Relaxed crystal structures

AgGa2Te3I (Cm), relaxed in r2SCAN:
{"group": "Cm", "cell": {"a": 14.243, "b": 4.234, "c": 7.877, "beta": 99.15}, "sites": [["Ag", "2a", 0, 0, 0], ["Ga", "2a", 0.2502, 0, 0.7119], ["Ga", "2a", 0.4972, 0, 0.4839], ["Te", "2a", 0.4357, 0, 0.781], ["Te", "2a", 0.6872, 0, 0.5191], ["Te", "2a", 0.9316, 0, 0.3044], ["I", "2a", 0.2029, 0, 0.016]]}

CdGa2Te4 (I-4), relaxed in r2SCAN:
{"group": "I-4", "cell": {"a": 6.227, "c": 11.848}, "sites": [["Cd", "2a", 0, 0, 0], ["Ga", "2b", 0, 0, 0.5], ["Ga", "2c", 0, 0.5, 0.25], ["Te", "8g", 0.2732, 0.2554, 0.1374]]}

BeGa2Te4 (I-4), relaxed in r2SCAN:
{"group": "I-4", "cell": {"a": 5.857, "c": 11.799}, "sites": [["Be", "2a", 0, 0, 0], ["Ga", "2b", 0, 0, 0.5], ["Ga", "2c", 0, 0.5, 0.25], ["Te", "8g", 0.2531, 0.2219, 0.1272]]}

CdGaAlTe4 (I-4), relaxed in r2SCAN:
{"group": "I-4", "cell": {"a": 6.235, "c": 11.884}, "sites": [["Cd", "2a", 0, 0, 0], ["Al", "2b", 0, 0, 0.5], ["Ga", "2c", 0, 0.5, 0.25], ["Te", "8g", 0.2719, 0.257, 0.1364]]}

CdGaAlTe4 (Pc), relaxed in r2SCAN:
{"group": "Pn", "cell": {"a": 8.751, "b": 7.418, "c": 7.12, "beta": 89.78}, "sites": [["Cd", "2a", 0, 0.8375, 0], ["Al", "2a", 0.4966, 0.8241, 0.0003], ["Ga", "2a", 0.2491, 0.3224, 0], ["Te", "2a", 0.0072, 0.8348, 0.4005], ["Te", "2a", 0.4879, 0.8009, 0.3714], ["Te", "2a", 0.2365, 0.3494, 0.3706], ["Te", "2a", 0.7614, 0.3475, 0.3551]]}

GaAl3Te6 (P1), relaxed in r2SCAN:
{"group": "P1", "cell": {"a": 7.392, "b": 7.395, "c": 7.284, "alpha": 99.08, "beta": 99.14, "gamma": 120.62}, "sites": [["Ga", "1a", 0.5833, 0.4167, 0], ["Al", "1a", 0.2169, 0.7211, -0.0027], ["Al", "1a", 0.4101, 0.5862, 0.4991], ["Al", "1a", 0.7155, 0.2203, 0.4972], ["Te", "1a", 0.2558, 0.4163, 0.1145], ["Te", "1a", 0.9502, 0.785, 0.1366], ["Te", "1a", 0.6109, 0.1004, 0.111], ["Te", "1a", 0.4119, 0.261, 0.6143], ["Te", "1a", 0.7778, 0.9525, 0.6354], ["Te", "1a", 0.0954, 0.6142, 0.6108]]}

Be5Ga2Te8 (I-4m2), relaxed in r2SCAN:
{"group": "I-4m2", "cell": {"a": 8.142, "c": 11.546}, "sites": [["Be", "2b", 0, 0, 0.5], ["Be", "8h", 0.2594, 0.7594, 0.25], ["Ga", "4f", 0, 0.5, -0.0146], ["Te", "8i", 0.2271, 0, 0.1282], ["Te", "8i", 0.2424, 0, 0.6291]]}

CdGaAlTe4 (I-4), relaxed in r2SCAN:
{"group": "I-4", "cell": {"a": 6.003, "c": 12.689}, "sites": [["Al", "2a", 0, 0, 0], ["Ga", "2b", 0, 0, 0.5], ["Cd", "2c", 0, 0.5, 0.25], ["Te", "8g", 0.2749, 0.2245, 0.1247]]}
